Relaxed point defects in Te3Al2 (Cc)

Each is one defect in a periodic cell, named by the atoms that it adds and removes. Nearby atoms may have rearranged, and its site needn't be the most stable one. Unless it was free, the lattice is the bulk crystal's, which may come from another functional.

Al in place of one Te atom (Al21Te29, charge -3), loosely relaxed in r2SCAN:
50
Lattice="-8.6691 0 -7.0259 6.4197 -11.0469 0.0716 -10.5899 -3.6823 6.8112" pbc="T T T"
Al -10.75 -3.102 -4.513
Al -6.431 -10.608 -4.362
Al -4.335 -6.67 -4.388
Al -6.504 -3.232 -4.349
Te -6.501 -8.043 -3.581
Te -6.577 -0.642 -3.612
Te -2.248 -8.081 -3.49
Te -8.69 -4.399 -3.548
Te -4.342 -11.762 -3.438
Te -4.368 -4.32 -3.421
Al -12.769 -11.737 -1.075
Al -14.837 -7.789 -0.971
Al -2.069 -0.47 -0.967
Al 0.018 -11.873 -0.862
Al -8.5 -11.713 -0.866
Al -6.456 -8.163 -0.872
Al 0.047 -4.382 -0.911
Al -2.045 -7.885 -0.809
Al -12.328 -4.159 -0.837
Al -9.019 -3.822 -0.679
Al -10.883 -2.085 -0.54
Te -15.015 -3.213 -0.277
Te -14.956 -10.394 -0.242
Te -17.134 -6.659 -0.221
Te -8.547 -6.707 -0.167
Te -2.145 -3.059 -0.17
Te -2.143 -10.456 -0.078
Te -10.668 -10.36 -0.126
Te -4.31 -6.754 -0.06
Te -12.735 -6.68 -0.086
Te -12.917 -14.049 0.031
Te -6.308 -10.618 -0.017
Te 2.092 -10.404 -0.013
Te -6.485 -3.17 -0.043
Te 0.045 -6.729 0.102
Al -10.593 -3.366 1.687
Al -8.527 -14.1 2.442
Al -10.58 -10.581 2.544
Al -8.466 -6.603 2.459
Al -2.132 -10.377 2.629
Al -4.156 -6.856 2.628
Te -10.668 -8.011 3.245
Te -12.844 -4.352 3.232
Te -4.236 -11.738 3.347
Te -6.406 -8.062 3.381
Te -4.27 -4.325 3.351
Te -0.001 -11.796 3.456
Te -8.521 -11.747 3.474
Te -2.04 -7.991 3.523
Te -8.828 -4.326 3.492

Al in place of one Te atom (Al21Te29, charge +2, atomic moments summing to 0.4 μB), relaxed in r2SCAN:
50
Lattice="-8.6691 0 -7.0259 6.4197 -11.0469 0.0716 -10.5899 -3.6823 6.8112" pbc="T T T"
Al -10.738 -3.227 -4.541
Al -6.471 -10.614 -4.301
Al -4.288 -6.656 -4.349
Al -6.494 -3.214 -4.268
Te -6.478 -8.056 -3.58
Te -6.574 -0.589 -3.641
Te -4.266 -11.843 -3.476
Te -2.203 -8.102 -3.534
Te -8.706 -4.424 -3.364
Te -4.318 -4.288 -3.445
Al -12.828 -4.14 -1.186
Al -11.094 -2.025 -1.11
Al -12.816 -11.56 -1.001
Al 0.07 -11.76 -0.909
Al -8.571 -11.679 -0.906
Al -6.305 -8.251 -0.936
Al -14.803 -7.706 -0.908
Al 0.1 -4.482 -0.885
Al -2.264 -0.632 -0.883
Al -2.043 -7.938 -0.849
Al -8.614 -3.929 -0.526
Te -15.163 -3.167 -0.28
Te -14.991 -10.333 -0.204
Te -8.479 -6.871 -0.217
Te -17.152 -6.689 -0.158
Te -2.147 -3.193 -0.155
Te -6.178 -3.106 -0.198
Te -2.17 -10.552 -0.089
Te -10.667 -10.272 -0.114
Te -4.286 -6.791 -0.074
Te -12.664 -6.498 -0.116
Te -6.28 -10.783 -0.015
Te 2.116 -10.291 0.062
Te 0.004 -6.794 0.193
Al -8.522 -6.737 2.407
Te -8.698 -4.114 2.444
Al -8.539 -14.031 2.468
Al -10.548 -10.556 2.557
Al -2.057 -10.368 2.591
Al -4.168 -6.938 2.602
Te -4.384 -4.323 3.171
Te -10.72 -7.968 3.278
Te -12.901 -4.477 3.273
Te -0.011 -11.872 3.444
Te -4.352 -11.535 3.381
Te -6.44 -8.017 3.449
Te -8.469 -11.697 3.496
Te -2.074 -8.032 3.587
Al -10.682 -3.104 3.753
Te -4.085 -14.196 6.519

Al in place of one Te atom (Al21Te29, charge -2, atomic moments summing to 0.3 μB), loosely relaxed in r2SCAN:
50
Lattice="-8.6691 0 -7.0259 6.4197 -11.0469 0.0716 -10.5899 -3.6823 6.8112" pbc="T T T"
Al -10.735 -3.119 -4.491
Al -4.336 -6.674 -4.387
Al -6.441 -3.215 -4.394
Al -6.377 -10.653 -4.321
Te -8.616 -4.473 -3.656
Te -6.486 -8.069 -3.589
Te -6.546 -0.633 -3.623
Te -2.242 -8.082 -3.511
Te -4.323 -4.312 -3.45
Te -4.393 -11.885 -3.231
Al -12.73 -4.205 -1.088
Al -12.8 -11.727 -0.998
Al -14.888 -7.818 -1.006
Al 0.068 -11.824 -0.876
Al -8.535 -11.614 -0.879
Al -6.451 -8.15 -0.894
Al 0.033 -4.38 -0.919
Al -8.643 -3.94 -0.917
Al -2.076 -0.463 -0.922
Al -2.056 -7.918 -0.834
Te -17.146 -6.645 -0.25
Te -15.151 -3.125 -0.285
Al -10.793 -2.762 -0.348
Te -15.007 -10.415 -0.244
Te -8.552 -6.674 -0.189
Te -2.144 -10.5 -0.093
Te -10.72 -10.295 -0.126
Te -4.312 -6.763 -0.086
Te -12.822 -6.638 -0.134
Te -6.299 -3.142 -0.086
Te -2.141 -3.053 -0.145
Te -12.899 -14.066 0.044
Te -6.387 -10.544 0.035
Te 2.12 -10.367 0.028
Te 0.024 -6.739 0.075
Al -10.564 -3.088 2.171
Al -8.512 -14.054 2.441
Al -8.488 -6.569 2.45
Al -10.592 -10.541 2.539
Al -2.086 -10.338 2.594
Al -4.205 -6.9 2.594
Te -10.691 -7.959 3.232
Te -4.349 -4.332 3.21
Te -6.462 -8.085 3.348
Te -12.807 -4.313 3.253
Te -4.259 -11.618 3.397
Te -0.008 -11.776 3.453
Te -8.539 -11.718 3.49
Te -2.068 -7.965 3.518
Te -8.651 -4.281 3.531
